Relaxed structures: P42/mnm GeO2(100) on Fd-3m Ge(100)

4 cells of GeO2(100) on 3 of Ge(100), with [001] along [001]; the film is strained by −1.6% and −3.5% in the plane and +2.8% along its normal. The learned potential PET-MAD placed the film on the substrate, for up to three pairs of terminations. DFT then relaxed up to 6 Å on each side of the interface, with the rest of the substrate held and the rest of the film rigid, and the same atoms of each slab alone.

The interface (80 Ge, 6 H and 64 O atoms), relaxed in r2SCAN+rVV10:
150
Lattice="4.0008 4.0008 0 -8.0016 4.0008 0 0 0 56" pbc="T T F"
H -2.807 2.016 7.383
H -1.188 2.007 7.388
H 1.194 2.016 7.383
H -5.189 6.008 7.388
H -2.807 6.016 7.383
H -1.188 6.008 7.388
Ge -3.996 2.009 8.327
Ge 0.005 2.009 8.327
Ge -3.996 6.01 8.327
Ge 0.003 0.008 9.704
Ge -3.997 4.009 9.704
Ge 0.003 4.009 9.704
Ge -5.998 4.005 11.113
Ge -1.997 4.005 11.113
Ge 2.004 4.005 11.113
Ge -2 2.005 12.534
Ge 2.001 2.005 12.534
Ge -2 6.005 12.534
Ge -4.001 2 13.951
Ge 0 2 13.951
Ge -4.001 6.001 13.951
Ge 0 0 15.366
Ge -4.001 4.001 15.366
Ge 0 4.001 15.366
Ge -6.001 4.001 16.78
Ge -2 4.001 16.78
Ge 2 4.001 16.78
Ge -2 2 18.195
Ge 2 2 18.195
Ge -2 6.001 18.195
Ge -4.001 2 19.609
Ge 0 2 19.609
Ge -4.001 6.001 19.609
Ge 0 0 21.023
Ge -4.001 4.001 21.023
Ge 0 4.001 21.023
Ge -6.001 4.001 22.438
Ge -2 4.001 22.438
Ge 2 4.001 22.438
Ge -2 2 23.852
Ge 2 2 23.852
Ge -2 6.001 23.852
Ge -4.006 6.033 25.198
Ge -3.979 2.023 25.329
Ge -0.021 1.951 25.278
Ge 0.019 3.933 26.687
Ge -3.972 4.149 26.676
Ge -4.058 7.924 26.702
Ge -6.018 3.932 28.017
Ge -1.95 4.165 28.137
Ge 1.969 3.812 28.215
Ge -2.679 2.027 29.065
Ge -1.123 6.141 29.434
Ge 1.426 1.716 29.639
O -2.121 1.982 30.867
O -0.039 4.065 30.907
O -5.284 5.072 30.892
O -3.375 6.962 30.943
Ge -0.354 2.328 31.514
Ge -5.652 3.298 31.623
Ge -3.773 5.53 31.908
Ge 1.34 4.535 31.953
O -0.932 0.754 32.526
O -3.966 3.788 32.461
O 1.117 2.802 32.615
O -2.02 5.729 32.587
O -1.474 3.29 33.236
O -6.493 4.295 33.216
O 0.501 5.348 33.274
O -4.493 6.28 33.353
Ge -3.102 2.973 34.047
Ge -1.151 4.92 34.048
Ge 1.859 1.918 34.097
Ge 3.893 3.951 34.066
O 0.231 1.575 34.884
O -4.767 2.59 34.85
O 2.243 3.586 34.885
O -2.786 4.59 34.884
O -2.269 2.089 35.513
O -0.267 4.083 35.502
O -5.281 5.085 35.527
O -3.267 7.088 35.514
Ge -0.639 2.453 36.325
Ge -5.64 3.453 36.325
Ge 1.362 4.453 36.325
Ge -3.639 5.454 36.325
O -1.031 0.849 37.174
O 0.969 2.849 37.174
O -4.032 3.85 37.174
O -2.032 5.85 37.174
O -1.532 3.35 37.738
O -6.533 4.35 37.738
O 0.469 5.35 37.738
O -4.532 6.351 37.738
Ge 1.861 1.952 38.587
Ge -3.14 2.952 38.587
Ge 3.862 3.952 38.587
Ge -1.139 4.952 38.587
O 0.253 1.558 39.434
O -4.748 2.558 39.434
O 2.253 3.559 39.434
O -2.748 4.559 39.434
O -2.248 2.059 40.001
O -0.248 4.059 40.001
O -5.249 5.059 40.001
O -3.248 7.06 40.001
Ge -0.639 2.453 40.847
Ge -5.64 3.453 40.847
Ge 1.362 4.453 40.847
Ge -3.639 5.454 40.847
O -1.031 0.849 41.696
O 0.969 2.849 41.696
O -4.032 3.85 41.696
O -2.032 5.85 41.696
O -1.532 3.35 42.26
O -6.533 4.35 42.26
O 0.469 5.35 42.26
O -4.532 6.351 42.26
Ge 1.861 1.952 43.108
Ge -3.14 2.952 43.108
Ge 3.862 3.952 43.108
Ge -1.139 4.952 43.108
O 0.238 1.575 43.932
O -4.763 2.575 43.932
O 2.239 3.576 43.932
O -2.762 4.576 43.932
O -2.259 2.075 44.548
O -0.258 4.075 44.548
O -5.259 5.076 44.548
O -3.259 7.076 44.548
Ge -0.635 2.451 45.368
Ge -5.636 3.451 45.368
Ge 1.365 4.451 45.368
Ge -3.635 5.452 45.368
O -0.966 0.781 46.15
O 1.035 2.782 46.15
O -3.966 3.782 46.15
O -1.966 5.782 46.15
O -1.419 3.238 46.869
O -6.42 4.238 46.869
O 0.581 5.238 46.869
O -4.42 6.239 46.869
Ge 1.814 2.003 47.618
Ge -3.187 3.003 47.618
Ge 3.815 4.003 47.618
Ge -1.186 5.003 47.618
O 0.424 1.393 48.589
O -4.577 2.394 48.589
O 2.424 3.394 48.589
O -2.577 4.394 48.589

The strained slab of P42/mnm GeO2(100) alone (32 Ge and 64 O atoms), relaxed in r2SCAN+rVV10:
96
Lattice="4.0008 4.0008 0 -8.0016 4.0008 0 0 0 32" pbc="T T F"
O -2.075 1.894 7.137
O -0.075 3.894 7.138
O -5.076 4.894 7.136
O -3.076 6.894 7.136
Ge -0.679 2.498 8.101
Ge -5.681 3.498 8.1
Ge 1.321 4.499 8.101
Ge -3.68 5.498 8.1
O -3.912 3.73 8.85
O -0.912 0.731 8.851
O 1.088 2.731 8.851
O -1.912 5.731 8.85
O -1.458 3.275 9.568
O -6.458 4.275 9.568
O 0.543 5.275 9.569
O -4.457 6.276 9.568
Ge 1.875 1.944 10.348
Ge -3.128 2.945 10.348
Ge 3.875 3.944 10.348
Ge -1.127 4.945 10.349
O 0.25 1.568 11.172
O -4.753 2.57 11.171
O 2.25 3.569 11.171
O -2.753 4.57 11.171
O -2.254 2.071 11.788
O -0.254 4.072 11.788
O -5.256 5.073 11.789
O -3.256 7.074 11.789
Ge -0.629 2.446 12.61
Ge -5.63 3.446 12.61
Ge 1.371 4.446 12.61
Ge -3.63 5.447 12.61
O -1.022 0.842 13.459
O 0.978 2.842 13.459
O -4.022 3.843 13.459
O -2.022 5.843 13.459
O -1.522 3.343 14.023
O -6.523 4.343 14.023
O 0.478 5.343 14.023
O -4.523 6.343 14.023
Ge 1.871 1.945 14.871
Ge -3.13 2.945 14.871
Ge 3.871 3.945 14.871
Ge -1.13 4.945 14.871
O 0.262 1.551 15.718
O -4.739 2.551 15.718
O 2.263 3.552 15.718
O -2.739 4.552 15.718
O -2.239 2.052 16.285
O -0.238 4.052 16.285
O -5.239 5.052 16.285
O -3.239 7.053 16.285
Ge -0.629 2.446 17.132
Ge -5.63 3.446 17.132
Ge 1.371 4.446 17.132
Ge -3.63 5.447 17.132
O -1.022 0.842 17.98
O 0.978 2.842 17.98
O -4.022 3.843 17.98
O -2.022 5.843 17.98
O -1.522 3.343 18.544
O -6.523 4.343 18.544
O 0.478 5.343 18.544
O -4.523 6.343 18.544
Ge 1.871 1.945 19.393
Ge -3.13 2.945 19.393
Ge 3.871 3.945 19.393
Ge -1.13 4.945 19.393
O 0.248 1.568 20.216
O -4.753 2.568 20.216
O 2.248 3.569 20.216
O -2.753 4.569 20.216
O -2.249 2.068 20.833
O -0.249 4.069 20.833
O -5.25 5.069 20.833
O -3.249 7.069 20.833
Ge -0.625 2.444 21.652
Ge -5.626 3.444 21.652
Ge 1.375 4.444 21.652
Ge -3.626 5.445 21.652
O -0.956 0.774 22.435
O 1.044 2.775 22.435
O -3.957 3.775 22.435
O -1.956 5.776 22.435
O -1.409 3.231 23.154
O -6.41 4.231 23.154
O 0.591 5.231 23.154
O -4.41 6.231 23.154
Ge 1.824 1.996 23.903
Ge -3.177 2.996 23.903
Ge 3.824 3.996 23.903
Ge -1.177 4.996 23.903
O 0.433 1.386 24.873
O -4.568 2.387 24.873
O 2.434 3.387 24.873
O -2.567 4.387 24.873
